Relaxed structures: Pnma BaCl2(001) on Cmce FeSi2(010)

2 cells of BaCl2(001) on 1 of FeSi2(010), with [100] along [001]; the film is strained by +4.1% and −1.0% in the plane and −1.3% along its normal. The learned potential PET-MAD placed the film on the substrate, for up to three pairs of terminations. DFT then relaxed up to 6 Å on each side of the interface, with the rest of the substrate held and the rest of the film rigid, and the same atoms of each slab alone.

The interface (16 Ba, 32 Cl, 48 Fe and 96 Si atoms), relaxed in r2SCAN+rVV10:
192
Lattice="7.7428 0 0 0 9.7996 0 0 0 56" pbc="T T F"
Fe 1.546 9.797 6.969
Si 3.542 1.174 7.134
Si 3.542 8.621 7.136
Si 7.362 1.242 7.447
Si 7.357 8.551 7.447
Fe 5.421 0 7.789
Si 1.776 1.273 8.807
Si 1.774 8.525 8.808
Si 2.172 3.665 8.88
Si 2.174 6.131 8.878
Fe 3.91 2.143 9.175
Fe 0.056 2.758 9.212
Fe 0.058 7.04 9.211
Fe 3.909 7.66 9.176
Si 5.63 3.709 9.386
Si 5.63 6.094 9.386
Si 6.017 1.262 9.527
Si 6.016 8.539 9.529
Fe 2.405 -0.001 10.66
Fe 1.46 4.9 10.691
Si 0.382 1.253 10.896
Si 3.539 3.656 10.898
Si 3.539 6.146 10.897
Si 0.384 8.548 10.896
Si 4.248 1.259 11.248
Si 7.335 3.649 11.243
Si 7.335 6.15 11.242
Si 4.248 8.541 11.251
Fe 5.359 4.899 11.537
Fe 6.277 9.797 11.532
Si 1.764 3.659 12.647
Si 1.766 6.14 12.649
Si 2.11 1.243 12.652
Si 2.112 8.556 12.652
Fe 0 2.123 12.989
Fe 3.871 2.776 12.989
Fe 3.871 7.023 12.989
Fe 0 7.676 12.989
Si 5.629 1.241 13.331
Si 5.985 3.659 13.331
Si 5.985 6.141 13.331
Si 5.629 8.559 13.331
Fe 1.452 0 14.474
Fe 2.42 4.9 14.474
Si 3.487 1.257 14.732
Si 0.385 3.643 14.732
Si 0.385 6.157 14.732
Si 3.487 8.543 14.732
Si 7.358 1.257 15.094
Si 4.256 3.643 15.094
Si 4.256 6.157 15.094
Si 7.358 8.543 15.094
Fe 5.323 0 15.351
Fe 6.291 4.9 15.351
Si 1.758 1.241 16.494
Si 2.114 3.659 16.494
Si 2.114 6.141 16.494
Si 1.758 8.559 16.494
Fe 3.871 2.123 16.836
Fe 0 2.776 16.836
Fe 0 7.023 16.836
Fe 3.871 7.676 16.836
Si 5.985 1.241 17.179
Si 5.629 3.659 17.179
Si 5.629 6.141 17.179
Si 5.985 8.559 17.179
Fe 2.42 0 18.322
Fe 1.452 4.9 18.322
Si 0.385 1.257 18.579
Si 3.487 3.643 18.579
Si 3.487 6.157 18.579
Si 0.385 8.543 18.579
Si 4.256 1.257 18.941
Si 7.358 3.643 18.941
Si 7.358 6.157 18.941
Si 4.256 8.543 18.941
Fe 6.291 0 19.199
Fe 5.323 4.9 19.199
Si 2.114 1.241 20.341
Si 1.758 3.659 20.341
Si 1.758 6.141 20.341
Si 2.114 8.559 20.341
Fe 0 2.123 20.684
Fe 3.871 2.776 20.684
Fe 3.871 7.023 20.684
Fe 0 7.676 20.684
Si 5.629 1.241 21.026
Si 5.985 3.659 21.026
Si 5.985 6.141 21.026
Si 5.629 8.559 21.026
Fe 1.452 0 22.169
Fe 2.42 4.9 22.169
Si 3.487 1.257 22.427
Si 0.385 3.643 22.427
Si 0.385 6.157 22.427
Si 3.487 8.543 22.427
Si 7.358 1.257 22.788
Si 4.256 3.643 22.788
Si 4.256 6.157 22.788
Si 7.358 8.543 22.788
Fe 5.323 0 23.046
Fe 6.291 4.9 23.046
Si 1.758 1.241 24.189
Si 2.114 3.659 24.189
Si 2.114 6.141 24.189
Si 1.758 8.559 24.189
Fe 3.871 2.123 24.531
Fe 0 2.776 24.531
Fe 0 7.023 24.531
Fe 3.871 7.676 24.531
Si 5.988 1.24 24.875
Si 5.624 3.659 24.877
Si 5.624 6.141 24.877
Si 5.988 8.56 24.875
Fe 2.399 0 26.004
Fe 1.44 4.9 25.988
Si 0.413 1.252 26.301
Si 3.481 3.646 26.276
Si 3.481 6.153 26.276
Si 0.414 8.548 26.301
Si 4.2 1.253 26.626
Si 7.342 3.652 26.638
Si 7.342 6.148 26.638
Si 4.2 8.547 26.626
Fe 6.295 0 26.912
Fe 5.324 4.9 26.905
Si 1.724 3.651 27.99
Si 1.724 6.148 27.99
Si 2.102 1.229 28.126
Si 2.102 8.571 28.126
Fe 7.691 2.15 28.335
Fe 7.691 7.649 28.335
Fe 3.845 2.768 28.356
Fe 3.845 7.032 28.356
Si 5.568 1.341 28.582
Si 5.568 8.459 28.582
Si 5.99 3.665 28.791
Si 5.99 6.135 28.792
Fe 2.333 4.9 29.722
Si 0.416 3.642 30.077
Si 0.416 6.158 30.077
Si 4.165 3.721 30.407
Si 4.165 6.079 30.407
Fe 6.219 4.9 30.7
Ba 1.537 0 31.777
Cl 3.748 2.388 32.24
Cl 3.748 7.412 32.239
Cl 6.364 0 32.549
Ba 1.648 4.9 32.974
Cl 6.297 4.9 33.023
Cl 0.972 2.158 34.103
Cl 0.972 7.642 34.102
Ba 5.728 2.26 34.624
Ba 5.727 7.539 34.625
Cl 3.594 0 35.191
Cl 3.552 4.902 35.348
Cl 7.537 4.9 36.482
Cl 7.426 0 36.594
Ba 1.861 2.453 37.108
Ba 1.861 7.353 37.108
Cl 4.941 2.452 37.547
Cl 4.941 7.352 37.547
Cl 2.697 4.894 38.807
Cl 2.697 9.794 38.807
Ba 5.78 4.892 39.243
Ba 5.78 9.791 39.243
Cl 0.169 2.436 39.786
Cl 0.169 7.336 39.786
Cl 4.042 2.433 41.215
Cl 4.042 7.333 41.215
Ba 1.91 4.889 41.76
Ba 1.91 9.789 41.76
Cl 6.571 4.888 42.194
Cl 6.571 9.788 42.194
Cl 1.07 2.448 43.454
Cl 1.07 7.348 43.454
Ba 5.733 2.448 43.891
Ba 5.733 7.347 43.891
Cl 3.619 4.894 44.443
Cl 3.619 9.794 44.443
Cl 7.488 4.894 45.821
Cl 7.488 9.794 45.821
Ba 1.822 2.442 46.541
Ba 1.822 7.342 46.541
Cl 4.867 2.443 46.802
Cl 4.867 7.343 46.802
Cl 2.725 4.894 48.305
Cl 2.725 9.794 48.305
Ba 5.812 4.892 48.351
Ba 5.812 9.791 48.351
Cl 7.528 2.442 49.063
Cl 7.528 7.341 49.063

The strained slab of Pnma BaCl2(001) alone (16 Ba and 32 Cl atoms), relaxed in r2SCAN+rVV10:
48
Lattice="7.7428 0 0 0 9.7996 0 0 0 30.24" pbc="T T F"
Cl 3.582 2.45 6.557
Cl 3.583 7.347 6.554
Cl 6.522 0.003 7.313
Ba 1.868 4.898 7.271
Cl 6.521 4.899 7.31
Ba 1.869 9.798 7.272
Cl 0.927 2.449 8.821
Cl 0.923 7.349 8.821
Ba 5.624 2.449 9.081
Ba 5.62 7.348 9.075
Cl 3.548 0 9.801
Cl 3.547 4.902 9.799
Cl 7.423 0.004 11.181
Cl 7.42 4.9 11.179
Ba 1.791 2.457 11.731
Ba 1.791 7.357 11.731
Cl 4.871 2.456 12.17
Cl 4.871 7.356 12.17
Cl 2.626 4.898 13.43
Cl 2.626 9.797 13.43
Ba 5.71 4.896 13.865
Ba 5.71 9.795 13.865
Cl 0.099 2.44 14.409
Cl 0.099 7.34 14.409
Cl 3.972 2.437 15.838
Cl 3.972 7.337 15.838
Ba 1.839 4.893 16.382
Ba 1.839 9.793 16.382
Cl 6.5 4.892 16.817
Cl 6.5 9.792 16.817
Cl 1 2.452 18.077
Cl 1 7.352 18.077
Ba 5.662 2.451 18.514
Ba 5.662 7.351 18.514
Cl 3.549 4.898 19.066
Cl 3.549 9.798 19.066
Cl 7.418 4.898 20.444
Cl 7.418 9.798 20.444
Ba 1.751 2.446 21.164
Ba 1.751 7.346 21.164
Cl 4.796 2.447 21.425
Cl 4.796 7.347 21.425
Cl 2.655 4.898 22.928
Cl 2.655 9.798 22.928
Ba 5.741 4.896 22.974
Ba 5.741 9.795 22.974
Cl 7.458 2.445 23.686
Cl 7.458 7.345 23.686

The interface (16 Ba, 32 Cl, 48 Fe and 96 Si atoms), relaxed in r2SCAN+rVV10:
192
Lattice="7.7428 0 0 0 9.7996 0 0 0 56" pbc="T T F"
Si 2.115 1.288 7.035
Si 1.759 3.605 7.031
Fe 7.724 2.141 7.342
Fe 3.892 2.757 7.348
Si 5.615 1.216 7.601
Si 6.005 3.678 7.602
Fe 1.499 0.002 8.779
Fe 2.372 4.897 8.775
Si 3.567 1.244 8.985
Si 0.306 3.652 8.979
Si 0.396 6.089 8.995
Si 3.479 8.603 8.991
Si 7.352 1.222 9.335
Si 4.264 3.676 9.334
Si 4.258 6.197 9.257
Si 7.357 8.507 9.265
Fe 6.223 4.95 9.605
Fe 5.391 9.748 9.607
Si 1.772 1.236 10.723
Si 2.103 3.664 10.718
Si 2.129 6.145 10.722
Si 1.746 8.553 10.724
Fe 3.866 2.138 11.091
Fe 0.006 2.765 11.089
Fe 7.739 7.009 11.082
Fe 3.879 7.691 11.084
Si 5.976 1.234 11.401
Si 5.635 3.668 11.4
Si 5.601 6.153 11.417
Si 6.015 8.549 11.42
Fe 2.413 0.002 12.566
Fe 1.458 4.897 12.565
Si 0.385 1.257 12.802
Si 3.487 3.643 12.802
Si 3.487 6.157 12.802
Si 0.385 8.543 12.802
Si 4.256 1.257 13.164
Si 7.358 3.643 13.164
Si 7.358 6.157 13.164
Si 4.256 8.543 13.164
Fe 6.291 0 13.422
Fe 5.323 4.9 13.422
Si 2.114 1.241 14.564
Si 1.758 3.659 14.564
Si 1.758 6.141 14.564
Si 2.114 8.559 14.564
Fe 0 2.123 14.907
Fe 3.871 2.776 14.907
Fe 3.871 7.023 14.907
Fe 0 7.676 14.907
Si 5.629 1.241 15.249
Si 5.985 3.659 15.249
Si 5.985 6.141 15.249
Si 5.629 8.559 15.249
Fe 1.452 0 16.392
Fe 2.42 4.9 16.392
Si 3.487 1.257 16.65
Si 0.385 3.643 16.65
Si 0.385 6.157 16.65
Si 3.487 8.543 16.65
Si 7.358 1.257 17.011
Si 4.256 3.643 17.011
Si 4.256 6.157 17.011
Si 7.358 8.543 17.011
Fe 5.323 0 17.269
Fe 6.291 4.9 17.269
Si 1.758 1.241 18.412
Si 2.114 3.659 18.412
Si 2.114 6.141 18.412
Si 1.758 8.559 18.412
Fe 3.871 2.123 18.754
Fe 0 2.776 18.754
Fe 0 7.023 18.754
Fe 3.871 7.676 18.754
Si 5.985 1.241 19.096
Si 5.629 3.659 19.096
Si 5.629 6.141 19.096
Si 5.985 8.559 19.096
Fe 2.42 0 20.239
Fe 1.452 4.9 20.239
Si 0.385 1.257 20.497
Si 3.487 3.643 20.497
Si 3.487 6.157 20.497
Si 0.385 8.543 20.497
Si 4.256 1.257 20.859
Si 7.358 3.643 20.859
Si 7.358 6.157 20.859
Si 4.256 8.543 20.859
Fe 6.291 0 21.116
Fe 5.323 4.9 21.116
Si 2.114 1.241 22.259
Si 1.758 3.659 22.259
Si 1.758 6.141 22.259
Si 2.114 8.559 22.259
Fe 0 2.123 22.602
Fe 3.871 2.776 22.602
Fe 3.871 7.023 22.602
Fe 0 7.676 22.602
Si 5.629 1.241 22.944
Si 5.985 3.659 22.944
Si 5.985 6.141 22.944
Si 5.629 8.559 22.944
Fe 1.452 0 24.087
Fe 2.42 4.9 24.087
Si 3.487 1.257 24.344
Si 0.385 3.643 24.344
Si 0.385 6.157 24.344
Si 3.487 8.543 24.344
Si 7.359 1.261 24.705
Si 4.252 3.64 24.703
Si 4.25 6.155 24.707
Si 7.359 8.547 24.7
Fe 5.328 0.001 24.958
Fe 6.281 4.9 24.958
Si 1.736 1.253 26.104
Si 2.129 3.657 26.108
Si 2.118 6.138 26.123
Si 1.752 8.57 26.115
Fe 3.861 2.114 26.446
Fe 0.002 2.789 26.449
Fe 7.732 7.035 26.426
Fe 3.872 7.674 26.446
Si 6.001 1.255 26.79
Si 5.604 3.64 26.786
Si 5.612 6.125 26.795
Si 5.983 8.566 26.782
Fe 2.381 0.045 27.932
Fe 1.482 4.878 27.922
Si 3.474 6.132 28.248
Si 0.366 8.588 28.182
Si 0.4 1.293 28.267
Si 3.444 3.616 28.267
Si 4.289 1.183 28.528
Si 7.324 3.729 28.529
Si 7.441 6.168 28.491
Si 4.196 8.543 28.519
Fe 6.255 0.025 28.774
Fe 5.33 4.847 28.756
Si 2.148 8.585 29.837
Si 1.673 6.108 29.936
Fe 7.7 7.687 30.195
Si 5.96 6.261 30.291
Fe 3.775 7.088 30.301
Si 5.553 8.57 30.463
Ba 6.71 1.875 31.972
Cl 0.884 9.033 32.044
Cl 0.905 4.302 32.163
Cl 3.64 1.742 32.5
Cl 3.61 6.66 32.731
Ba 6.73 6.636 33.312
Cl 5.99 9.428 34.125
Cl 5.905 3.915 34.194
Ba 2.89 4.046 34.46
Ba 2.978 9.255 34.49
Cl 0.85 1.732 35.088
Cl 1.047 6.697 35.413
Cl 4.92 6.701 36.345
Cl 4.747 1.743 36.609
Ba 6.922 4.228 37.09
Ba 6.922 9.128 37.09
Cl 2.259 4.227 37.529
Cl 2.259 9.127 37.529
Cl 0.014 1.769 38.789
Cl 0.014 6.669 38.789
Ba 3.098 1.767 39.224
Ba 3.098 6.666 39.224
Cl 5.229 4.211 39.767
Cl 5.229 9.111 39.767
Cl 1.36 4.208 41.197
Cl 1.36 9.108 41.197
Ba 6.97 1.764 41.741
Ba 6.97 6.664 41.741
Cl 3.888 1.764 42.175
Cl 3.888 6.663 42.175
Cl 6.13 4.223 43.436
Cl 6.13 9.123 43.436
Ba 3.05 4.222 43.873
Ba 3.05 9.122 43.873
Cl 0.937 1.769 44.425
Cl 0.937 6.669 44.425
Cl 4.806 1.769 45.803
Cl 4.806 6.669 45.803
Ba 6.882 4.217 46.523
Ba 6.882 9.117 46.523
Cl 2.184 4.218 46.784
Cl 2.184 9.118 46.784
Cl 0.043 1.769 48.287
Ba 3.129 1.767 48.332
Cl 0.043 6.669 48.287
Ba 3.129 6.666 48.332
Cl 4.846 4.216 49.045
Cl 4.846 9.116 49.045
